Relaxed structures from a DFT study of interstitial H in a stack of monoclinic ZrO2(010) between TiN(001) electrodes with 5.5 more O per nm²

They can include metastable forms and reference structures, such as a clean host or a free molecule. Learned potentials proposed many of the starting structures, and made any amorphous part.

A periodic cell (HN60O124Ti60Zr56), relaxed in r2SCAN:
301
Lattice="10.6607 0 0 3.6445 10.1684 0 0.5174 -0.2549 30.6042" pbc="T T T"
Ti 9.877 6.659 0.049
Ti 5.832 7.699 0.003
N 11.239 2.265 0.122
N 11.961 6.399 0.143
N 6.128 9.847 0.107
N 8.935 0.411 0.196
N 4.844 1.31 0.154
N 7.216 3.036 0.163
N 3.054 3.889 0.197
N 5.41 5.622 0.197
N 7.845 7.24 0.233
N 3.682 8.129 0.2
N 10.229 8.94 0.228
N 9.57 4.696 0.251
Ti 11.325 2.152 2.13
N 0.366 0.08 2.224
Ti 8.978 0.493 2.192
N 6.884 0.917 2.2
Ti 4.802 1.343 2.18
N 2.736 1.761 2.203
N 9.263 2.587 2.206
Ti 7.208 3.016 2.218
N 5.121 3.463 2.177
Ti 3.041 3.83 2.221
N 11.657 4.288 2.177
N 7.502 5.141 2.228
N 3.37 6.017 2.192
Ti 11.977 6.413 2.248
N 9.905 6.819 2.219
N 5.764 7.718 2.201
Ti 3.687 8.186 2.212
N 12.282 8.535 2.202
N 8.15 9.385 2.171
Ti 6.058 9.883 2.17
Ti 9.586 4.669 2.254
Ti 5.423 5.58 2.261
Ti 7.838 7.253 2.273
Ti 10.232 8.976 2.263
N 8.952 0.493 4.349
Ti 6.887 0.915 4.345
N 4.81 1.335 4.319
Ti 2.741 1.746 4.332
N 11.342 2.178 4.321
Ti 9.279 2.589 4.341
N 7.203 3.029 4.328
Ti 5.12 3.449 4.33
N 3.059 3.874 4.329
Ti 11.669 4.269 4.308
N 9.59 4.706 4.349
Ti 7.511 5.136 4.346
N 5.442 5.585 4.34
Ti 3.372 6.007 4.311
N 11.97 6.41 4.334
Ti 9.902 6.825 4.345
Ti 5.753 7.721 4.322
N 3.687 8.13 4.347
N 10.211 8.958 4.347
Ti 8.141 9.397 4.293
N 6.07 9.82 4.322
Ti 0.354 0.088 4.369
N 7.827 7.266 4.358
Ti 12.283 8.552 4.36
N 2.752 1.755 6.442
Ti 7.229 3.018 6.428
N 5.143 3.46 6.449
Ti 9.604 4.669 6.444
Ti 5.429 5.614 6.429
Ti 11.991 6.387 6.429
Ti 7.816 7.3 6.443
Ti 10.178 8.977 6.444
N 8.132 9.387 6.441
N 0.337 0.075 6.5
Ti 8.945 0.531 6.468
N 6.882 0.913 6.486
Ti 4.801 1.301 6.452
Ti 11.345 2.195 6.498
N 9.282 2.595 6.476
Ti 3.051 3.879 6.453
N 11.666 4.29 6.488
N 7.521 5.148 6.46
N 3.375 6.005 6.48
N 9.898 6.821 6.486
N 5.749 7.709 6.49
Ti 3.691 8.107 6.455
N 12.274 8.55 6.496
Ti 6.08 9.816 6.495
N 4.857 1.423 8.417
N 3.125 3.855 8.433
N 5.472 5.568 8.427
N 11.965 6.456 8.425
N 5.949 9.834 8.442
N 11.382 2.157 8.475
N 7.222 3.022 8.512
N 9.578 4.674 8.468
N 7.862 7.258 8.515
N 10.179 8.935 8.48
N 8.918 0.546 8.596
Ti 5.158 3.478 8.595
N 3.664 8.109 8.577
Ti 6.885 0.965 8.708
Ti 7.47 5.16 8.736
Ti 9.947 6.704 8.676
Ti 12.243 8.499 8.696
Ti 0.309 0.141 8.766
Ti 5.699 7.73 8.802
Ti 3.338 5.989 8.931
Ti 2.906 1.604 9.044
Ti 11.765 4.226 8.993
Ti 9.312 2.687 9.076
Ti 8.287 9.15 9.111
O 3.725 0.365 10.292
O 2.095 5.149 10.348
O 5.095 3.403 10.527
O 10.661 3.552 10.484
O 7.482 5.062 10.539
O 10.154 6.252 10.517
O 6.105 8.115 10.512
O 10.742 0.519 10.626
O 6.779 0.816 10.596
O 2.461 2.496 10.647
O 4.314 6.134 10.58
O 12.014 8.585 10.569
O 8.921 8.594 10.778
O 8.557 2.502 10.924
Zr 8.787 0.277 11.522
Zr 3.556 4.429 11.582
Zr 9.142 4.645 11.595
Zr 6.419 2.514 11.881
Zr 11.568 2.157 11.988
Zr 10.614 7.589 12.011
Zr 7.867 9.815 12.036
Zr 5.251 7.23 12.136
O 4.926 1.312 12.842
O 3.693 6.062 12.946
O 9.122 6.278 12.854
O 10.068 1.1 12.977
O 12.076 8.877 13.044
O 2.202 0.941 13.091
O 7.496 1.117 13.142
O 2.282 3.563 13.057
O 10.357 3.631 13.1
O 5.002 3.705 13.106
O 7.69 3.72 13.055
O 4.169 8.588 13.155
O 6.758 8.592 13.17
O 9.425 8.828 13.249
O 11.664 6.327 13.302
O 6.423 6.177 13.361
Zr 13.322 7.403 14.11
Zr 3.607 2.307 14.181
Zr 8.936 2.345 14.191
Zr 8.055 7.299 14.268
Zr 6.209 4.587 14.621
Zr 11.577 4.634 14.609
Zr 5.373 9.615 14.588
Zr 10.771 9.704 14.664
O 3.482 0.567 15.268
O 8.767 0.653 15.41
O 2.536 5.711 15.366
O 7.894 5.67 15.429
O 7.431 3.225 15.61
O 2.16 3.191 15.678
O 4.801 3.205 15.664
O 10.177 3.212 15.65
O 3.923 8.298 15.677
O 6.589 8.291 15.74
O 9.279 8.303 15.722
O 11.926 8.299 15.692
O 0.805 0.63 15.956
O 6.139 0.651 16.02
O 5.241 5.693 16.04
O 10.556 5.687 16.014
Zr 8.884 4.493 16.836
Zr 3.557 4.597 16.772
Zr 8.059 9.701 16.794
Zr 13.415 9.675 16.79
Zr 6.292 2.345 17.226
Zr 11.56 2.283 17.218
Zr 5.342 7.387 17.231
Zr 10.657 7.375 17.223
H 8.469 2.371 17.306
O 4.521 1.251 17.897
O 3.603 6.304 17.923
O 8.963 6.293 17.956
O 10.035 1.067 18.09
O 2.292 3.689 18.253
O 4.95 3.712 18.325
O 10.314 3.681 18.297
O 4.143 8.751 18.333
O 6.806 8.796 18.267
O 9.458 8.79 18.339
O 12.114 8.779 18.251
O 7.527 3.931 18.377
O 1.919 1.198 18.607
O 11.613 6.302 18.674
O 6.234 6.37 18.737
O 7.042 1.271 18.782
Zr 8.822 2.292 19.251
Zr 3.562 2.311 19.355
Zr 8.005 7.382 19.384
Zr 13.339 7.39 19.379
Zr 11.557 4.583 19.82
Zr 5.393 9.687 19.814
Zr 10.706 9.67 19.846
Zr 6.207 4.607 19.85
O 3.488 0.595 20.525
O 8.783 0.583 20.509
O 2.624 5.666 20.529
O 7.926 5.706 20.585
O 10.11 3.214 20.828
O 2.13 3.202 20.93
O 4.793 3.207 20.887
O 3.936 8.29 20.875
O 9.268 8.283 20.883
O 11.934 8.271 20.934
O 7.453 3.219 20.98
O 6.593 8.311 20.951
O 0.782 0.605 21.249
O 6.144 0.563 21.335
O 5.268 5.688 21.334
O 10.612 5.669 21.284
Zr 3.562 4.596 21.995
Zr 8.891 4.572 21.978
Zr 8.033 9.675 21.994
Zr 13.367 9.694 21.954
Zr 6.189 2.325 22.425
Zr 11.498 2.337 22.395
Zr 5.327 7.404 22.442
Zr 10.651 7.389 22.415
O 4.474 1.218 23.147
O 9.789 1.226 23.167
O 3.6 6.31 23.165
O 8.939 6.303 23.158
O 2.293 3.725 23.491
O 10.305 3.713 23.524
O 4.078 8.783 23.526
O 6.757 8.772 23.497
O 9.42 8.771 23.539
O 12.081 8.799 23.462
O 4.972 3.699 23.561
O 7.649 3.711 23.553
O 1.807 1.236 23.802
O 7.147 1.27 23.893
O 6.255 6.301 23.935
O 11.62 6.313 23.879
Zr 3.512 2.306 24.564
Zr 8.888 2.325 24.619
Zr 7.971 7.355 24.588
Zr 13.295 7.384 24.572
Zr 5.306 9.728 24.998
Zr 10.673 9.711 24.953
Zr 6.267 4.564 25.086
Zr 11.589 4.617 25.055
O 3.324 0.621 25.738
O 7.905 5.721 25.842
O 8.636 0.701 25.881
O 2.602 5.687 25.881
O 10.204 3.277 26.048
O 4.817 3.133 26.087
O 2.173 3.175 26.134
O 3.832 8.304 26.05
O 9.19 8.283 26.09
O 11.879 8.387 26.09
O 6.479 8.349 26.196
O 5.872 0.537 26.333
O 11.237 0.67 26.311
O 7.517 3.243 26.314
O 10.553 5.836 26.403
O 5.185 5.605 26.466
Zr 7.891 9.657 27.185
Zr 13.305 9.678 27.225
Zr 3.588 4.433 27.251
Zr 9.06 4.667 27.251
Zr 6.211 2.117 27.536
Zr 5.117 7.34 27.505
Zr 11.548 2.259 27.614
Zr 10.576 7.636 27.571
O 4.425 1.133 28.379
O 4.193 8.923 28.472
O 10.026 3.316 28.577
O 2.053 3.791 28.632
O 12.25 8.381 28.638
O 2.073 0.818 28.669
O 7.43 0.964 28.689
O 10.205 0.983 28.696
O 5.297 3.505 28.717
O 3.891 5.992 28.668
O 9.137 8.787 28.67
O 7.775 4.839 28.775
O 10.147 6.168 28.823
O 6.564 7.595 28.8
Ti 0.757 -0.109 29.944
Ti 3.368 1.235 30.034
Ti 9.795 2.404 30.242
Ti 7.387 0.763 30.478
Ti 12.297 4.009 30.504
Ti 7.965 4.89 30.527
Ti 12.678 8.299 30.521
Ti 5.528 3.337 30.566
Ti 3.889 5.89 30.557
Ti 8.809 9.009 30.565

A periodic cell (HN60O124Ti60Zr56), relaxed in r2SCAN:
301
Lattice="10.6607 0 0 3.6445 10.1684 0 0.5174 -0.2549 30.6042" pbc="T T T"
Ti 5.843 7.709 0.018
Ti 8.294 9.284 0.013
N 11.264 2.248 0.119
N 11.962 6.403 0.146
Ti 9.873 6.658 0.073
N 6.122 9.849 0.119
N 8.939 0.423 0.205
N 4.84 1.318 0.154
N 7.218 3.036 0.165
N 3.058 3.892 0.203
N 5.415 5.627 0.197
N 7.846 7.24 0.236
N 3.686 8.142 0.2
N 10.231 8.945 0.231
N 9.574 4.697 0.256
Ti 11.332 2.15 2.15
N 0.369 0.083 2.229
Ti 8.983 0.498 2.208
N 6.889 0.921 2.203
Ti 4.803 1.35 2.189
N 2.742 1.763 2.202
N 9.269 2.59 2.2
Ti 7.212 3.019 2.224
N 5.125 3.468 2.176
Ti 3.045 3.831 2.234
N 11.662 4.289 2.174
N 7.505 5.141 2.227
N 3.374 6.025 2.189
N 9.908 6.82 2.219
N 5.768 7.721 2.199
Ti 3.694 8.193 2.223
N 12.286 8.538 2.199
N 8.155 9.389 2.169
Ti 6.063 9.886 2.187
Ti 9.587 4.669 2.263
Ti 5.429 5.583 2.264
Ti 11.979 6.416 2.255
Ti 7.841 7.25 2.278
Ti 10.234 8.981 2.269
N 4.815 1.338 4.32
Ti 2.745 1.753 4.336
N 11.347 2.182 4.324
Ti 9.284 2.595 4.346
N 7.208 3.031 4.329
Ti 5.125 3.45 4.331
N 3.063 3.877 4.334
Ti 11.672 4.274 4.307
Ti 7.513 5.138 4.35
N 5.446 5.587 4.341
Ti 3.377 6.007 4.309
N 11.973 6.412 4.338
Ti 9.904 6.827 4.348
Ti 5.758 7.721 4.323
N 3.692 8.132 4.349
N 10.215 8.961 4.347
Ti 8.146 9.401 4.289
N 6.075 9.823 4.325
Ti 0.358 0.091 4.382
N 8.957 0.497 4.351
Ti 6.894 0.919 4.353
N 9.593 4.708 4.353
N 7.831 7.269 4.358
Ti 12.288 8.553 4.359
Ti 4.806 1.301 6.442
Ti 7.238 3.021 6.427
Ti 3.054 3.88 6.448
Ti 9.604 4.672 6.444
Ti 5.433 5.617 6.427
Ti 11.998 6.389 6.425
Ti 7.812 7.304 6.436
Ti 10.184 8.981 6.435
N 0.344 0.077 6.517
Ti 8.952 0.537 6.465
N 6.888 0.918 6.489
N 2.758 1.756 6.453
Ti 11.352 2.201 6.488
N 9.288 2.598 6.495
N 5.147 3.459 6.452
N 11.671 4.295 6.503
N 7.523 5.152 6.467
N 3.379 6.006 6.492
N 9.898 6.827 6.491
N 5.752 7.711 6.491
Ti 3.699 8.104 6.453
N 12.28 8.552 6.499
N 8.138 9.388 6.457
Ti 6.083 9.819 6.477
N 4.864 1.403 8.413
N 3.132 3.84 8.441
N 5.478 5.564 8.423
N 11.962 6.469 8.419
N 5.976 9.823 8.437
N 11.398 2.163 8.476
N 7.227 3.027 8.516
N 9.571 4.684 8.47
N 7.855 7.277 8.512
N 10.185 8.946 8.471
N 8.927 0.548 8.607
Ti 5.158 3.469 8.567
Ti 9.925 6.741 8.632
N 3.67 8.107 8.584
Ti 0.319 0.146 8.712
Ti 6.899 0.965 8.671
Ti 7.465 5.16 8.719
Ti 12.25 8.492 8.668
Ti 5.722 7.753 8.79
Ti 11.753 4.258 8.948
Ti 3.349 6 8.904
Ti 2.892 1.632 9.012
Ti 9.325 2.694 9.039
Ti 8.274 9.213 9.036
O 3.709 0.387 10.278
O 2.084 5.164 10.329
O 5.099 3.379 10.529
O 10.666 3.558 10.474
O 10.138 6.255 10.51
O 6.096 8.119 10.535
O 10.73 0.551 10.638
O 6.8 0.819 10.61
O 7.462 5.061 10.553
O 4.333 6.092 10.575
O 12.006 8.586 10.571
O 2.475 2.499 10.682
O 8.929 8.617 10.759
O 8.554 2.523 10.96
Zr 8.782 0.28 11.478
Zr 3.527 4.388 11.517
Zr 9.136 4.653 11.546
Zr 6.422 2.509 11.843
Zr 11.529 2.149 11.935
Zr 10.568 7.619 11.949
Zr 7.838 9.788 11.982
Zr 5.241 7.192 12.112
O 4.894 1.295 12.81
O 9.084 6.283 12.837
O 3.649 6.048 12.905
O 10.052 1.083 13.002
O 12.04 8.875 13.045
O 2.169 0.945 13.103
O 2.267 3.568 13.068
O 10.336 3.626 13.104
O 4.993 3.696 13.122
O 7.67 3.707 13.116
O 4.156 8.575 13.122
O 7.469 1.114 13.176
O 6.738 8.582 13.172
O 11.624 6.316 13.289
O 9.39 8.825 13.255
O 6.38 6.161 13.416
Zr 13.301 7.375 14.024
Zr 3.601 2.29 14.118
Zr 8.927 2.331 14.16
Zr 8.037 7.296 14.226
Zr 5.356 9.623 14.548
Zr 6.231 4.525 14.62
Zr 11.572 4.637 14.55
Zr 10.74 9.706 14.63
O 3.449 0.564 15.264
O 2.54 5.702 15.335
O 8.737 0.639 15.439
O 7.906 5.643 15.41
O 3.923 8.235 15.631
O 2.137 3.19 15.677
O 4.779 3.195 15.665
O 10.146 3.216 15.681
O 6.573 8.288 15.744
O 9.263 8.277 15.726
O 11.923 8.285 15.676
O 7.472 3.149 15.758
O 0.782 0.579 16.009
O 6.075 0.631 16.023
O 10.583 5.688 16.033
O 5.268 5.663 16.069
Zr 3.541 4.623 16.741
Zr 13.397 9.512 16.707
Zr 8.899 4.588 16.811
Zr 8.012 9.676 16.762
H 9.052 1.537 16.995
Zr 6.137 2.321 17.232
Zr 11.572 2.338 17.153
Zr 5.336 7.381 17.216
Zr 10.644 7.393 17.215
O 9.629 1.297 17.751
O 4.394 1.248 17.896
O 3.585 6.339 17.904
O 8.946 6.311 17.947
O 2.281 3.706 18.235
O 12.096 8.77 18.224
O 10.289 3.649 18.35
O 4.935 3.713 18.339
O 7.608 3.718 18.296
O 4.086 8.814 18.303
O 6.761 8.785 18.274
O 9.429 8.799 18.343
O 1.692 1.249 18.682
O 7.085 1.26 18.698
O 6.253 6.325 18.7
O 11.585 6.314 18.692
Zr 3.493 2.326 19.392
Zr 7.994 7.403 19.405
Zr 13.319 7.391 19.394
Zr 8.793 2.38 19.487
Zr 6.206 4.609 19.837
Zr 11.546 4.599 19.834
Zr 5.369 9.679 19.831
Zr 10.698 9.686 19.819
O 8.844 0.587 20.45
O 3.463 0.582 20.497
O 2.636 5.661 20.512
O 7.957 5.662 20.531
O 2.112 3.206 20.933
O 4.779 3.201 20.87
O 10.1 3.226 20.896
O 3.943 8.287 20.856
O 6.602 8.286 20.945
O 9.269 8.288 20.878
O 11.935 8.305 20.924
O 7.454 3.204 20.965
O 0.796 0.591 21.294
O 6.155 0.58 21.303
O 5.299 5.665 21.318
O 10.627 5.678 21.307
Zr 3.563 4.591 22.015
Zr 8.034 9.672 22.003
Zr 13.384 9.686 21.996
Zr 8.896 4.619 22.051
Zr 11.502 2.337 22.448
Zr 10.663 7.414 22.438
Zr 6.169 2.319 22.459
Zr 5.338 7.392 22.463
O 4.458 1.228 23.121
O 3.6 6.316 23.142
O 9.766 1.241 23.155
O 8.929 6.341 23.152
O 2.293 3.721 23.489
O 7.64 3.715 23.539
O 10.297 3.727 23.546
O 4.079 8.783 23.518
O 6.755 8.776 23.48
O 9.419 8.795 23.535
O 12.085 8.801 23.459
O 4.964 3.702 23.558
O 1.797 1.239 23.828
O 7.126 1.276 23.901
O 6.253 6.303 23.935
O 11.614 6.319 23.884
Zr 3.507 2.307 24.603
Zr 7.957 7.38 24.635
Zr 13.293 7.376 24.604
Zr 8.876 2.338 24.661
Zr 5.302 9.725 25.032
Zr 10.664 9.716 24.994
Zr 6.266 4.566 25.12
Zr 11.593 4.629 25.098
O 3.34 0.603 25.729
O 7.919 5.715 25.829
O 8.646 0.693 25.865
O 2.615 5.687 25.873
O 4.828 3.129 26.084
O 2.187 3.172 26.14
O 10.211 3.278 26.06
O 3.839 8.305 26.05
O 9.194 8.289 26.096
O 11.881 8.384 26.09
O 6.487 8.336 26.183
O 11.247 0.675 26.32
O 7.52 3.234 26.302
O 5.878 0.537 26.356
O 10.568 5.843 26.414
O 5.194 5.607 26.472
Zr 7.885 9.652 27.241
Zr 3.615 4.415 27.304
Zr 9.084 4.676 27.295
Zr 13.311 9.678 27.26
Zr 5.115 7.339 27.543
Zr 6.21 2.117 27.577
Zr 10.584 7.653 27.616
Zr 11.564 2.255 27.656
O 4.429 1.147 28.38
O 4.201 8.928 28.468
O 10.028 3.314 28.588
O 2.063 3.789 28.636
O 12.261 8.385 28.641
O 2.091 0.801 28.667
O 7.446 0.96 28.688
O 10.211 0.982 28.703
O 5.273 3.524 28.705
O 3.896 5.995 28.672
O 9.148 8.797 28.674
O 7.764 4.829 28.772
O 10.134 6.162 28.82
O 6.583 7.629 28.792
Ti 0.762 -0.114 29.98
Ti 3.348 1.241 30.067
Ti 9.802 2.398 30.274
Ti 7.397 0.765 30.491
Ti 12.3 4.016 30.549
Ti 7.962 4.887 30.537
Ti 5.52 3.335 30.594
Ti 3.894 5.898 30.591
Ti 12.683 8.301 30.569

A periodic cell (HN60O124Ti60Zr56), relaxed in r2SCAN:
301
Lattice="10.6607 0 0 3.6445 10.1684 0 0.5174 -0.2549 30.6042" pbc="T T T"
Ti 5.844 7.708 0.016
Ti 8.299 9.281 0.007
N 11.261 2.251 0.121
N 11.964 6.403 0.146
Ti 9.876 6.656 0.071
N 6.125 9.85 0.118
N 8.941 0.424 0.206
N 4.843 1.318 0.155
N 7.22 3.037 0.166
N 3.06 3.895 0.203
N 5.417 5.627 0.196
N 7.849 7.24 0.236
N 3.687 8.144 0.2
N 10.233 8.947 0.233
N 9.575 4.696 0.257
Ti 11.332 2.154 2.149
N 0.37 0.086 2.231
Ti 8.985 0.501 2.209
N 6.89 0.924 2.205
Ti 4.804 1.353 2.189
N 2.743 1.766 2.204
N 9.27 2.593 2.205
Ti 7.214 3.023 2.225
N 5.126 3.471 2.176
Ti 3.046 3.834 2.234
N 11.663 4.292 2.176
N 7.506 5.144 2.228
N 3.375 6.027 2.189
N 9.909 6.823 2.22
N 5.769 7.724 2.199
Ti 3.695 8.196 2.222
N 12.288 8.541 2.2
N 8.156 9.391 2.169
Ti 6.064 9.889 2.187
Ti 9.588 4.672 2.264
Ti 5.43 5.585 2.264
Ti 11.98 6.418 2.255
Ti 7.843 7.253 2.278
Ti 10.236 8.983 2.271
N 4.816 1.343 4.321
Ti 2.746 1.758 4.336
N 11.347 2.186 4.326
N 7.209 3.036 4.33
Ti 5.126 3.454 4.332
N 3.064 3.882 4.335
Ti 11.673 4.279 4.31
N 5.446 5.592 4.341
Ti 3.377 6.012 4.309
N 11.974 6.417 4.338
Ti 5.758 7.726 4.322
N 3.693 8.137 4.349
N 10.216 8.966 4.348
Ti 8.147 9.407 4.289
N 6.076 9.827 4.324
Ti 0.359 0.095 4.384
N 8.958 0.502 4.354
Ti 6.895 0.924 4.356
Ti 9.285 2.6 4.35
N 9.594 4.713 4.355
Ti 7.513 5.143 4.352
Ti 9.905 6.831 4.35
N 7.832 7.275 4.357
Ti 12.289 8.558 4.361
Ti 4.806 1.307 6.443
Ti 7.236 3.026 6.429
Ti 3.054 3.886 6.447
Ti 9.604 4.678 6.447
Ti 5.429 5.625 6.427
Ti 12.002 6.397 6.426
Ti 7.809 7.315 6.434
Ti 10.186 8.989 6.435
N 0.345 0.083 6.52
Ti 8.954 0.542 6.467
N 6.889 0.924 6.491
N 2.759 1.761 6.455
Ti 11.354 2.206 6.488
N 9.288 2.605 6.502
N 5.147 3.465 6.453
N 11.67 4.301 6.508
N 7.521 5.16 6.467
N 3.379 6.013 6.491
N 9.898 6.835 6.491
N 5.751 7.718 6.49
Ti 3.7 8.111 6.455
N 12.281 8.56 6.502
N 8.139 9.396 6.458
Ti 6.083 9.824 6.477
N 4.865 1.409 8.415
N 3.13 3.845 8.441
N 5.471 5.574 8.424
N 11.964 6.479 8.418
N 5.979 9.828 8.437
N 11.403 2.165 8.475
N 7.225 3.036 8.516
N 9.565 4.698 8.473
N 7.85 7.292 8.51
N 10.188 8.954 8.472
N 8.929 0.556 8.61
Ti 5.155 3.477 8.568
Ti 9.924 6.76 8.616
N 3.67 8.115 8.588
Ti 0.319 0.154 8.714
Ti 6.899 0.972 8.668
Ti 7.459 5.177 8.703
Ti 12.251 8.501 8.671
Ti 5.723 7.766 8.799
Ti 11.753 4.266 8.939
Ti 3.35 6.007 8.908
Ti 2.888 1.646 9.006
Ti 9.325 2.703 9.027
Ti 8.272 9.23 9.032
O 3.699 0.405 10.276
O 2.082 5.171 10.328
O 5.091 3.393 10.533
O 10.665 3.562 10.456
O 7.448 5.1 10.534
O 10.151 6.278 10.501
O 6.083 8.137 10.547
O 10.727 0.563 10.65
O 6.803 0.827 10.612
O 4.329 6.1 10.586
O 12.009 8.6 10.583
O 2.474 2.513 10.686
O 8.921 8.634 10.757
O 8.551 2.541 10.965
Zr 8.779 0.3 11.483
Zr 3.518 4.403 11.53
Zr 9.129 4.685 11.499
Zr 6.402 2.507 11.841
Zr 11.534 2.161 11.931
Zr 10.576 7.627 11.946
Zr 7.811 9.792 11.975
Zr 5.221 7.206 12.123
O 4.886 1.288 12.816
O 9.072 6.297 12.813
O 3.627 6.071 12.922
O 10.042 1.119 13.022
O 2.162 0.947 13.111
O 2.256 3.576 13.072
O 4.974 3.692 13.131
O 10.336 3.681 13.063
O 7.647 3.757 13.076
O 4.145 8.592 13.146
O 12.037 8.916 13.066
O 7.47 1.149 13.19
O 6.729 8.581 13.177
O 9.378 8.828 13.246
O 11.615 6.361 13.314
O 6.356 6.167 13.422
Zr 3.582 2.288 14.132
Zr 8.93 2.449 14.076
Zr 13.296 7.408 14.067
Zr 8.026 7.284 14.222
Zr 6.209 4.527 14.623
Zr 11.577 4.648 14.564
Zr 5.36 9.613 14.568
Zr 10.682 9.691 14.604
O 3.457 0.56 15.279
O 7.898 5.632 15.397
O 2.526 5.727 15.363
O 8.72 0.755 15.494
O 10.141 3.249 15.632
O 7.471 3.134 15.732
O 2.126 3.199 15.681
O 4.77 3.187 15.676
O 3.927 8.261 15.672
O 6.582 8.276 15.749
O 9.266 8.281 15.709
O 11.933 8.39 15.703
O 0.781 0.592 15.99
O 6.105 0.636 16.019
O 10.577 5.714 16.02
O 5.256 5.652 16.066
H 8.395 1.318 16.21
Zr 3.52 4.61 16.755
Zr 8.906 4.585 16.807
Zr 13.46 9.574 16.841
Zr 8.026 9.668 16.776
Zr 6.127 2.337 17.249
Zr 11.525 2.302 17.185
Zr 5.346 7.359 17.222
Zr 10.667 7.4 17.217
O 4.437 1.229 17.917
O 9.773 1.229 17.872
O 3.596 6.32 17.92
O 8.955 6.313 17.934
O 2.274 3.691 18.247
O 4.929 3.71 18.348
O 7.609 3.696 18.277
O 10.289 3.68 18.315
O 4.117 8.784 18.327
O 6.781 8.772 18.274
O 9.448 8.79 18.334
O 12.122 8.758 18.265
O 1.775 1.22 18.659
O 7.117 1.222 18.654
O 6.272 6.303 18.694
O 11.592 6.303 18.686
Zr 3.498 2.314 19.394
Zr 8.848 2.296 19.383
Zr 8.006 7.387 19.401
Zr 13.328 7.364 19.417
Zr 11.547 4.58 19.829
Zr 5.39 9.674 19.846
Zr 10.706 9.672 19.834
Zr 6.229 4.586 19.85
O 3.463 0.578 20.523
O 8.803 0.573 20.505
O 2.63 5.642 20.526
O 7.964 5.654 20.529
O 2.122 3.19 20.934
O 4.789 3.186 20.878
O 10.111 3.194 20.858
O 3.948 8.273 20.87
O 6.609 8.274 20.945
O 9.275 8.274 20.875
O 11.937 8.275 20.935
O 7.46 3.192 20.961
O 0.783 0.585 21.274
O 6.14 0.573 21.29
O 5.301 5.654 21.311
O 10.624 5.654 21.299
Zr 3.573 4.571 22.018
Zr 8.9 4.575 22.023
Zr 8.042 9.658 22.008
Zr 13.382 9.669 21.999
Zr 6.187 2.309 22.448
Zr 11.506 2.321 22.44
Zr 10.663 7.383 22.438
Zr 5.343 7.377 22.463
O 4.48 1.206 23.137
O 3.61 6.297 23.147
O 8.931 6.309 23.144
O 9.789 1.216 23.173
O 2.301 3.704 23.491
O 7.649 3.696 23.54
O 10.305 3.707 23.533
O 4.087 8.764 23.523
O 6.763 8.757 23.483
O 9.427 8.769 23.533
O 12.09 8.78 23.465
O 4.975 3.686 23.556
O 1.816 1.217 23.811
O 7.146 1.251 23.886
O 6.26 6.284 23.934
O 11.623 6.298 23.881
Zr 3.517 2.289 24.597
Zr 7.968 7.356 24.622
Zr 13.301 7.361 24.602
Zr 8.884 2.319 24.655
Zr 5.309 9.713 25.029
Zr 10.672 9.7 24.988
Zr 6.272 4.55 25.117
Zr 11.599 4.612 25.093
O 3.339 0.594 25.735
O 7.923 5.7 25.829
O 8.643 0.682 25.873
O 2.618 5.673 25.874
O 4.83 3.118 26.084
O 2.19 3.159 26.139
O 10.213 3.266 26.055
O 3.844 8.291 26.053
O 9.2 8.273 26.093
O 11.887 8.37 26.09
O 6.492 8.323 26.182
O 5.881 0.525 26.349
O 11.249 0.665 26.314
O 7.522 3.222 26.305
O 10.572 5.828 26.412
O 5.2 5.594 26.472
Zr 7.893 9.635 27.231
Zr 3.617 4.406 27.299
Zr 9.085 4.664 27.288
Zr 13.316 9.667 27.255
Zr 5.121 7.328 27.538
Zr 6.211 2.104 27.572
Zr 11.567 2.246 27.649
Zr 10.59 7.641 27.611
O 4.432 1.13 28.378
O 4.208 8.921 28.466
O 10.033 3.308 28.586
O 2.065 3.782 28.635
O 12.264 8.38 28.643
O 2.09 0.8 28.668
O 7.447 0.956 28.692
O 10.213 0.974 28.7
O 5.276 3.511 28.706
O 3.9 5.988 28.671
O 9.155 8.786 28.672
O 7.77 4.829 28.771
O 10.144 6.155 28.822
O 6.587 7.625 28.793
Ti 0.762 -0.117 29.975
Ti 3.354 1.235 30.061
Ti 9.805 2.396 30.271
Ti 7.399 0.765 30.492
Ti 12.303 4.014 30.543
Ti 7.964 4.887 30.535
Ti 5.523 3.336 30.591
Ti 3.895 5.897 30.588
Ti 12.684 8.302 30.567
